Relaxed surfaces of CaRuIr (Imma)

Miller indices refer to the conventional cell with roughly a = 5.4 Å, b = 5.2 Å, c = 7.6 Å. A slab's termination, or an adsorbate's site, needn't be the most stable one. Unless it was free, the lattice is the bulk crystal's, which may come from another functional.

A (011) slab (6 Ca, 6 Ir and 6 Ru atoms, net moment 6.8 μB), relaxed in r2SCAN with the first 8 atoms held:
18
Lattice="5.3289 0 0 -2.4814 4.7159 0 0 0 27.2875" pbc="T T F"
Ca 4.093 0.746 11.242
Ru -1.102 3.883 11.778
Ca 1.514 2.304 12.313
Ir -1.124 2.287 13.911
Ru -2.365 4.645 13.911
Ir 0.3 4.645 13.911
Ca 1.567 2.271 15.51
Ru 4.183 0.692 16.045
Ru 1.412 2.365 7.775
Ca 4.112 0.735 7.94
Ru 0.061 3.181 9.507
Ir 1.453 0.715 9.619
Ir 2.891 3.097 9.619
Ca -1.004 3.824 16.545
Ru 3.031 1.388 18.114
Ir 0.371 1.471 18.157
Ir 1.718 3.703 18.157
Ca -0.962 3.798 19.693

A (101) slab (12 Ca, 12 Ir and 12 Ru atoms, net moment 11.5 μB), relaxed in r2SCAN with the first 14 atoms held:
36
Lattice="5.3289 0 0 0.2778 9.0638 0 0 0 28.3428" pbc="T T F"
Ir 2.664 0 11.951
Ir 0.139 4.532 11.951
Ca 5.356 1.5 12.504
Ca 2.83 6.032 12.504
Ru 2.642 1.473 14.171
Ru 1.38 3.738 14.171
Ir 4.044 3.738 14.171
Ru 5.446 6.004 14.171
Ir 1.519 8.27 14.171
Ru 4.183 8.27 14.171
Ca 5.258 1.445 15.839
Ca 2.732 5.977 15.839
Ir 2.62 2.945 16.392
Ir 5.424 7.477 16.392
Ir 3.033 6.114 7.806
Ca 0.242 7.63 7.972
Ca 2.689 2.974 8.115
Ru 4.345 5.139 9.598
Ru 2.847 7.754 9.613
Ru 1.329 0.743 9.768
Ir 4.113 0.797 9.803
Ru 5.378 3.007 9.774
Ir 1.538 5.357 9.752
Ca 2.74 3.04 11.416
Ca 5.546 7.529 11.385
Ca 2.823 8.969 16.926
Ca 5.345 4.48 16.957
Ir 1.172 2.148 18.54
Ru 3.956 2.202 18.574
Ir 4.024 6.652 18.591
Ru 5.513 9.002 18.569
Ru 2.716 4.255 18.73
Ru 1.217 6.87 18.745
Ca 2.874 9.035 20.228
Ca 5.32 4.378 20.371
Ir 2.529 5.895 20.536

A (001) slab (12 Ca, 12 Ir and 12 Ru atoms, net moment 16.5 μB), relaxed in r2SCAN with the first 16 atoms held:
36
Lattice="5.1881 0 0 0 11.0179 0 0 0 26.2774" pbc="T T F"
Ru 0 2.754 11.262
Ru 2.594 2.754 11.262
Ru 0 8.263 11.262
Ru 2.594 8.263 11.262
Ca 3.891 0 12.197
Ca 3.891 5.509 12.197
Ir 1.297 1.377 13.139
Ir 1.297 4.132 13.139
Ir 1.297 6.886 13.139
Ir 1.297 9.641 13.139
Ca 3.891 2.754 14.08
Ca 3.891 8.263 14.08
Ru 0 0 15.015
Ru 2.594 0 15.015
Ru 0 5.509 15.015
Ru 2.594 5.509 15.015
Ru 0.086 0 7.723
Ru 2.508 0 7.723
Ca 1.297 2.803 8.328
Ca 1.297 8.216 8.335
Ir 3.891 1.438 9.344
Ir 3.891 9.588 9.355
Ir 3.891 4.237 9.53
Ir 3.891 6.778 9.533
Ca 1.297 0.001 10.39
Ca 1.297 5.507 10.376
Ca 1.297 2.753 15.887
Ca 1.297 8.265 15.901
Ir 3.891 6.994 16.744
Ir 3.891 9.535 16.747
Ir 3.891 1.316 16.933
Ir 3.891 4.185 16.922
Ca 1.297 5.556 17.943
Ca 1.297 10.969 17.949
Ru 0.086 2.754 18.555
Ru 2.508 2.754 18.555

A (110) slab (12 Ca, 12 Ir and 12 Ru atoms, net moment 13 μB), relaxed in r2SCAN with the first 16 atoms held:
36
Lattice="5.3289 0 0 -0.0883 10.6574 0 0 0 26.3506" pbc="T T F"
Ru 1.38 3.917 11.287
Ir 4.044 3.917 11.287
Ru 1.335 9.245 11.287
Ir 4 9.245 11.287
Ca 2.777 1.215 12.231
Ca 2.732 6.544 12.231
Ir 0.139 2.505 13.175
Ru 0.117 5.169 13.175
Ir 0.095 7.833 13.175
Ru 0.073 10.498 13.175
Ca 2.83 3.794 14.12
Ca 2.786 9.123 14.12
Ir 1.563 1.093 15.064
Ru 4.227 1.093 15.064
Ir 1.519 6.421 15.064
Ru 4.183 6.421 15.064
Ir 1.043 6.711 7.829
Ru 3.846 6.732 7.806
Ca -0.028 9.432 8.249
Ca -0.019 3.984 8.296
Ir 2.646 5.14 9.297
Ru 2.648 8.197 9.277
Ir 2.67 0.101 9.495
Ru 2.628 2.58 9.496
Ca 0.023 1.284 10.42
Ca 0 6.619 10.392
Ca 0.255 3.726 15.931
Ca 0.189 9.048 15.959
Ru 2.979 2.429 16.855
Ir 2.937 4.909 16.856
Ru 2.871 7.47 17.073
Ir 2.872 10.527 17.053
Ca 0.297 1.026 18.055
Ca 0.217 6.235 18.101
Ru 1.673 8.935 18.545
Ir 4.475 8.956 18.522
